Relaxed surfaces of ZnSiAl8In10P20 (P1)

Miller indices refer to the conventional cell with roughly a = 10.6 Å, b = 10.6 Å, c = 10.6 Å, alpha = 73.5°, beta = 115.7°, gamma = 73.5°. A slab's termination, or an adsorbate's site, needn't be the most stable one. Unless it was free, the lattice is the bulk crystal's, which may come from another functional.

A (-212) slab (24 Al, 30 In, 60 P, 3 Si and 3 Zn atoms), relaxed in r2SCAN+rVV10 with the first 40 atoms held:
120
Lattice="11.2635 0 0 5.6315 20.0244 0 0 0 24.6291" pbc="T T F"
P 9.869 2.076 11.189
P 4.216 6.12 11.214
P 9.835 10.133 11.217
P 4.262 14.145 11.221
P 9.808 18.105 11.175
Al 5.62 0.004 11.302
In 5.625 4.052 11.31
Zn 5.651 7.973 11.314
In 5.6 11.985 11.323
Al 11.262 12.017 11.335
In 11.272 15.989 11.333
Al 5.651 16.055 11.338
In 5.685 20 11.321
Al 11.245 3.978 11.352
In 11.24 8.026 11.35
P 4.248 9.868 11.434
P 9.831 13.896 11.441
P 15.495 17.93 11.419
P 4.251 1.91 11.462
P 9.794 5.898 11.501
P 1.401 3.885 13.224
P 7.109 7.826 13.214
P 12.685 11.918 13.222
P 7.024 15.88 13.243
P 12.648 19.914 13.209
Al 2.827 2.004 13.348
In 8.47 1.983 13.307
In 2.824 5.995 13.302
Al 2.825 10.016 13.289
In 14.05 14.065 13.309
Al 14.072 18.017 13.305
P 7.107 4.177 13.429
Si 8.454 6.021 13.35
P 12.675 8.114 13.435
In 8.462 9.993 13.358
P 7.002 12.093 13.444
Al 8.437 13.974 13.358
P 12.66 16.155 13.428
In 8.438 17.997 13.374
P 1.421 0.105 13.454
P 4.065 2.134 7.029
P 9.746 6.12 7.031
P 4.08 10.091 7.044
P 9.731 14.129 7.007
P 15.343 18.115 6.95
P 9.712 1.846 7.189
P 4.052 5.894 7.24
P 9.726 9.91 7.197
P 4.097 13.882 7.246
P 9.599 17.906 7.404
In 10.858 3.977 7.681
In 5.296 8.018 7.749
In 10.932 12.037 7.704
In 5.251 16.074 7.652
Zn 16.534 19.944 7.707
In 5.242 0.071 7.755
Al 5.242 3.986 7.769
Al 10.882 7.981 7.763
Al 5.24 11.945 7.767
Al 10.856 15.956 7.824
Al 8.522 1.981 9.184
P 7.072 3.882 9.211
In 8.441 6.031 9.225
P 12.678 7.876 9.242
Al 8.494 10.003 9.214
P 7.068 11.918 9.212
In 8.48 14.037 9.248
P 12.703 15.913 9.216
In 14.159 18.026 9.189
P 7.101 19.855 9.204
In 2.837 1.993 9.291
Al 2.847 5.962 9.275
In 2.85 9.996 9.295
Al 14.137 14.007 9.258
Si 8.446 18.041 9.324
P 7.089 0.091 9.446
P 7.106 16.195 9.446
P 1.398 4.092 9.459
P 7.102 8.133 9.46
P 12.717 12.121 9.471
P 4.288 2.13 15.213
P 9.837 6.099 15.157
P 4.295 10.072 15.167
P 9.859 14.134 15.231
P 15.521 18.132 15.181
In 11.245 12.059 15.335
Al 5.699 4.02 15.424
In 11.274 3.984 15.371
In 5.72 7.972 15.392
Al 11.294 8.009 15.372
Al 5.678 11.964 15.433
In 5.663 16.047 15.421
Zn 11.297 15.985 15.369
Al 5.686 20.013 15.418
In 11.266 20.002 15.396
P 9.859 1.87 15.456
P 4.246 5.9 15.452
P 9.884 9.91 15.499
P 4.223 13.902 15.471
P 9.886 17.888 15.486
Si 13.741 13.993 16.835
Al 8.049 1.902 16.917
In 2.453 2.041 16.945
Al 2.417 5.99 16.888
Al 8.048 9.98 16.935
In 13.741 10.015 16.878
Al 8.061 18.007 16.909
In 13.743 17.967 16.94
In 8.06 5.998 16.988
In 8.062 14.033 16.96
P 12.478 7.908 17.423
P 6.881 3.842 17.464
P 6.847 11.886 17.479
P 12.654 12.217 17.543
P 12.632 15.749 17.453
P 6.873 19.927 17.461
P 6.905 0.028 17.641
P 1.244 4.14 17.615
P 6.915 8.105 17.676
P 6.894 16.142 17.658

A (-212) slab (24 Al, 30 In, 60 P, 3 Si and 3 Zn atoms), relaxed in r2SCAN+rVV10 with the first 40 atoms held:
120
Lattice="11.2635 0 0 5.6315 20.0244 0 0 0 24.6475" pbc="T T F"
P 1.384 3.901 11.175
P 7.031 7.897 11.191
P 12.74 11.838 11.18
P 7.052 15.929 11.188
P 12.654 19.891 11.209
Al 2.808 2.005 11.271
In 8.437 1.984 11.34
In 2.837 5.995 11.273
Al 8.457 6.015 11.315
Si 2.821 10.033 11.317
In 8.455 10.006 11.268
Al 8.456 14.027 11.255
In 14.092 14.005 11.324
Al 14.067 17.986 11.325
In 8.417 18.077 11.276
P 1.396 0.142 11.394
P 7.051 4.117 11.42
P 12.738 8.189 11.396
P 7.042 12.125 11.401
P 12.633 16.105 11.41
P 4.176 10.099 13.147
P 4.202 2.127 13.189
P 9.893 6.139 13.192
P 9.868 14.094 13.161
P 15.479 18.138 13.185
In 5.608 0.02 13.322
Al 5.63 4.01 13.306
In 11.231 3.979 13.295
In 5.64 7.983 13.305
Al 11.282 8.048 13.309
Al 5.62 12.022 13.274
In 11.317 11.994 13.292
Al 11.244 15.996 13.323
In 5.625 16.07 13.282
Zn 5.65 19.991 13.286
P 9.879 1.862 13.405
P 4.199 5.89 13.413
P 9.863 9.923 13.391
P 4.25 13.928 13.434
P 9.793 17.916 13.472
P 6.892 19.896 6.949
P 12.553 7.929 6.975
P 6.851 11.87 7.019
P 12.53 12.191 7.036
P 12.539 15.958 6.976
P 7.038 3.799 7.086
P 1.226 4.13 7.146
P 6.812 8.109 7.19
P 6.882 16.116 7.182
P 6.996 0.24 7.278
In 2.421 1.976 7.635
In 13.676 10.087 7.615
In 8.108 6.036 7.745
Al 2.406 6.055 7.696
Al 8.04 10.019 7.741
In 8.088 13.956 7.7
Al 13.703 14.058 7.669
Al 8.057 18.039 7.706
In 13.764 17.99 7.71
Si 8.102 2.051 7.853
P 4.245 6.106 9.129
P 9.872 10.148 9.146
Zn 11.372 12.008 9.136
P 9.872 2.101 9.159
Al 11.32 4.046 9.194
In 11.293 8.074 9.205
P 4.222 14.145 9.181
Al 5.688 16.018 9.218
In 11.259 15.991 9.218
P 9.891 18.146 9.151
In 5.705 19.984 9.229
Al 5.652 0.034 9.273
In 5.643 3.991 9.3
Al 5.648 8.019 9.257
In 5.626 12.019 9.264
P 4.237 1.91 9.384
P 9.917 13.87 9.405
P 9.929 5.929 9.45
P 4.169 9.91 9.484
P 15.538 17.911 9.457
P 7.151 19.857 15.136
P 7.061 3.916 15.186
P 12.717 7.891 15.174
P 7.04 11.894 15.167
P 12.699 15.915 15.188
Al 8.492 2.037 15.341
In 8.48 13.975 15.33
Si 8.462 18.041 15.342
In 14.122 18.017 15.344
P 7.069 0.11 15.418
In 2.869 1.977 15.404
P 1.435 4.082 15.388
Al 2.872 5.993 15.43
In 8.446 6.053 15.366
P 7.022 8.138 15.421
In 2.848 9.998 15.435
Al 8.47 9.994 15.358
P 12.706 12.138 15.428
Al 14.142 14.04 15.401
P 7.126 16.186 15.388
Al 5.227 0.065 16.828
Al 10.886 4.039 16.845
In 5.237 4.042 16.949
Zn 5.223 8.037 16.908
In 10.903 7.976 16.92
Al 10.876 12.02 16.863
In 10.862 15.927 16.886
Al 5.282 16.119 16.862
In 16.593 20.001 16.869
In 5.239 11.969 16.955
P 9.617 18.121 17.259
P 9.73 2.099 17.358
P 9.685 10.119 17.392
P 4.135 14.193 17.389
P 4.014 6.123 17.453
P 4.117 1.888 17.638
P 9.726 5.882 17.596
P 4.064 9.915 17.641
P 9.68 13.867 17.604
P 15.375 17.95 17.592

A (12-1) slab (24 Al, 30 In, 60 P, 3 Si and 3 Zn atoms), relaxed in r2SCAN+rVV10 with the first 40 atoms held:
120
Lattice="11.2635 0 0 5.629 20.0259 0 0 0 24.6699" pbc="T T F"
P 4.247 3.893 11.175
P 9.862 7.913 11.226
P 4.16 11.837 11.209
P 9.829 15.902 11.198
P 15.511 19.886 11.227
Al 2.824 2.038 11.324
In 8.461 1.969 11.301
In 2.805 5.958 11.295
Al 8.439 6.028 11.316
Si 2.82 9.987 11.335
In 8.454 10.036 11.308
Al 8.434 13.984 11.277
In 8.466 18.041 11.301
Al 14.087 18 11.322
P 4.237 0.133 11.392
P 9.834 4.11 11.44
P 4.175 8.157 11.402
P 9.846 12.124 11.431
In 14.048 14.033 11.369
P 15.523 16.122 11.447
P 12.739 10.125 13.139
P 1.42 2.107 13.226
P 7.015 6.125 13.212
P 7.021 14.101 13.183
P 12.661 18.125 13.203
In 5.599 4.006 13.292
Al 11.261 3.994 13.323
Al 5.619 8.032 13.326
In 11.316 8.013 13.297
In 5.606 11.989 13.338
Zn 11.281 12.025 13.285
In 11.269 16.011 13.291
Al 11.242 19.998 13.294
In 11.257 0.014 13.369
P 7.001 1.885 13.402
P 12.683 5.88 13.428
P 7.041 9.905 13.427
Al 5.648 16.007 13.356
P 12.658 13.917 13.458
P 7.104 17.921 13.495
P 4.387 4.128 7.038
P 4.338 7.888 6.983
P 10.045 11.867 7.018
P 15.603 15.952 6.993
P 9.993 19.908 6.994
P 9.88 3.779 7.12
P 10.076 8.102 7.227
P 4.364 12.156 7.181
P 10 16.11 7.201
P 9.937 0.226 7.276
In 3.216 2.032 7.627
Al 3.203 5.984 7.674
In 3.203 9.989 7.675
Al 8.864 10.019 7.744
In 8.814 13.946 7.692
Al 14.451 14.079 7.739
Al 8.845 18.05 7.734
In 14.395 18.014 7.715
In 8.781 6.008 7.781
Si 8.804 2.025 7.879
P 7.025 2.13 9.143
Zn 5.522 4.052 9.147
P 12.654 6.093 9.157
In 5.609 8.007 9.213
P 7.021 10.119 9.169
Al 5.564 11.992 9.208
P 12.655 14.125 9.212
In 5.593 16.019 9.245
Al 11.197 16.005 9.236
P 7.008 18.136 9.175
In 11.249 20.01 9.22
Al 11.254 0.035 9.291
In 11.267 3.968 9.329
Al 11.244 7.999 9.286
In 11.228 12.008 9.308
P 1.425 1.893 9.418
P 6.964 13.894 9.415
P 6.966 5.898 9.467
P 12.707 9.903 9.517
P 12.619 17.893 9.463
P 9.805 11.901 15.142
P 9.825 3.888 15.205
P 4.196 7.884 15.197
P 15.476 15.939 15.235
P 9.756 19.864 15.167
Al 8.414 1.977 15.367
P 4.191 4.087 15.423
Al 2.772 5.999 15.41
In 8.435 6.003 15.379
P 9.845 8.138 15.402
In 2.816 10.003 15.358
Al 8.404 10.038 15.415
In 8.398 13.971 15.372
Al 14.024 14.069 15.4
P 9.774 16.167 15.38
Si 8.43 18.018 15.374
In 14.061 18.052 15.395
P 9.849 0.108 15.468
In 2.722 1.989 15.463
P 4.189 12.147 15.454
Zn 0.425 0.08 16.892
Al 6.007 4.032 16.868
Al 11.659 8.06 16.863
Al 6.014 12.03 16.903
In 11.572 12.009 16.882
In 6.089 15.992 16.921
Al 11.599 16.089 16.871
In 11.582 19.984 16.938
In 11.641 3.968 16.985
In 5.999 7.964 16.952
P 7.345 18.147 17.288
P 7.164 2.098 17.382
P 12.824 6.148 17.423
P 7.189 10.111 17.443
P 12.759 14.162 17.395
P 7.183 5.874 17.623
P 12.799 9.938 17.568
P 7.191 13.878 17.639
P 12.766 17.912 17.628
P 1.563 1.912 17.706

A (011) slab (16 Al, 20 In, 40 P, 2 Si and 2 Zn atoms), relaxed in r2SCAN+rVV10 with the first 39 atoms held:
80
Lattice="10.5766 0 0 2.9962 10.1495 0 0 0 30.7793" pbc="T T F"
In 9.008 6.715 11.389
P 3.713 9.742 11.717
Al 12.765 7.93 11.877
P 4.345 0.964 12.141
Al 5.947 9.222 12.242
P 8.22 2.327 12.444
In 6.729 0.277 12.713
P 1.581 3.466 12.806
In 10.524 1.557 13.157
P 5.296 4.546 13.387
Al 3.727 2.779 13.524
P 8.846 5.941 13.81
Al 7.526 3.996 13.949
P 12.708 7.331 14.141
In 11.251 5.283 14.34
P 6.044 8.412 14.463
In 4.412 6.484 14.776
P 9.771 9.488 15.043
Al 8.199 7.761 15.194
P 10.364 0.789 15.585
Zn 11.976 8.98 15.663
P 3.701 2.125 15.797
In 2.203 0.084 16.049
P 7.682 3.192 16.214
In 5.997 1.244 16.47
P 11.23 4.271 16.727
Si 9.766 2.533 16.883
P 4.305 5.659 17.187
Al 2.927 3.741 17.322
P 8.157 7.065 17.461
In 6.701 5.008 17.771
P 12.126 8.138 17.847
In 10.468 6.27 18.166
P 5.226 9.243 18.395
Al 3.664 7.464 18.588
P 5.857 0.481 18.886
Al 7.456 8.724 18.992
P 9.685 1.89 19.076
In 11.239 9.904 19.4
P 7.37 6.74 6.916
P 11.316 7.905 7.149
P 4.749 8.933 7.662
Zn 6.52 4.988 7.944
In 9.651 6.256 7.921
P 8.188 9.924 8.237
In 2.871 7.451 8.361
Si 6.729 8.253 8.496
P 2.149 2.687 8.825
Al 10.433 9.385 8.79
P 8.906 1.062 8.947
In 0.82 0.594 9.259
P 6.061 3.541 9.542
In 4.283 1.666 9.636
P 9.809 4.744 9.957
Al 8.256 2.946 10.156
Al 1.486 4.134 10.505
P 2.841 6.103 10.499
P 6.691 7.545 10.698
In 5.242 5.453 11.009
P 10.635 8.663 11.111
P 3.062 2.972 19.499
In 1.435 1.064 19.709
P 6.735 4.151 20.184
Al 5.208 2.36 20.274
P 10.452 5.431 20.583
Al 8.957 3.586 20.683
P 3.864 6.696 20.856
In 2.288 4.744 21.158
P 7.483 7.803 21.23
Al 9.742 7.453 21.408
Al 2.852 8.499 21.743
P 11.225 9.135 21.951
P 1.291 0.107 22.184
In 6.821 9.997 22.181
In 5.99 5.634 22.444
In 7.315 1.464 22.67
P 4.605 2.148 22.682
Al 0.785 2.24 22.913
P 9.235 3.105 22.992
P 2.741 3.416 23.32

A (100) slab (16 Al, 20 In, 40 P, 2 Si and 2 Zn atoms), relaxed in r2SCAN+rVV10 with the first 38 atoms held:
80
Lattice="10.5762 0 0 2.9946 10.1487 0 0 0 30.8851" pbc="T T F"
In 3.732 5.91 11.559
P 9.14 9.11 11.658
In 7.534 7.177 11.969
P 9.826 0.067 12.261
Al 11.277 8.429 12.406
P 2.87 1.439 12.687
Al 4.477 9.69 12.783
P 6.714 2.826 12.963
In 5.277 0.78 13.213
P 10.653 3.941 13.359
In 8.993 2.042 13.643
P 3.81 5.009 13.913
Al 2.239 3.277 14.051
P 7.354 6.413 14.362
Zn 6.037 4.475 14.488
P 11.237 7.804 14.688
In 9.721 5.753 14.886
P 4.585 8.882 15.004
In 2.97 6.931 15.299
P 8.281 9.999 15.586
Al 6.742 8.21 15.73
P 8.886 1.273 16.112
Al 10.487 9.459 16.201
P 2.219 2.589 16.322
In 0.742 0.54 16.592
P 6.206 3.677 16.745
In 4.53 1.776 17.046
P 9.744 4.712 17.265
Si 8.236 3.003 17.456
P 2.831 6.118 17.707
Al 1.45 4.203 17.852
P 6.666 7.541 18.007
In 5.231 5.458 18.301
P 10.628 8.606 18.392
In 8.959 6.706 18.699
P 3.731 9.716 18.937
Al 12.78 7.91 19.12
P 4.352 0.955 19.439
P 2.442 5.683 6.897
P 5.871 7.158 7.589
P 9.815 8.356 7.704
Al 1.528 4.205 8.226
Al 4.384 5.51 8.166
P 3.265 9.424 8.211
In 8.171 6.731 8.52
In 12.081 7.618 8.539
P 3.757 0.229 8.681
P 7.351 1.704 9.037
Si 5.238 8.759 9.066
Al 9.027 9.915 9.347
In 9.582 0.822 9.755
P 11.214 2.936 9.799
P 4.628 4.09 9.99
In 3.064 2.046 10.228
P 8.309 5.193 10.529
Al 6.828 3.31 10.625
P 11.948 6.648 10.98
Al 10.543 4.777 11.149
P 5.208 8.006 11.263
P 8.241 2.306 19.585
Al 5.957 9.196 19.559
In 6.722 0.248 19.928
P 1.607 3.376 20.098
In 10.501 1.461 20.448
P 5.349 4.426 20.686
Al 3.718 2.679 20.993
P 8.844 5.849 21.173
Al 7.595 3.82 21.262
In 11.305 5.385 21.267
P 2.208 7.367 21.49
In 4.599 6.576 21.637
Al 8.098 7.902 21.93
P 5.942 8.634 21.912
Zn 11.985 9.346 22.434
P 9.692 9.454 22.376
P 9.876 1.252 22.915
In 5.948 1.601 23.197
P 3.636 2.424 23.294
P 8.213 2.731 23.291
In 1.998 0.383 24.107
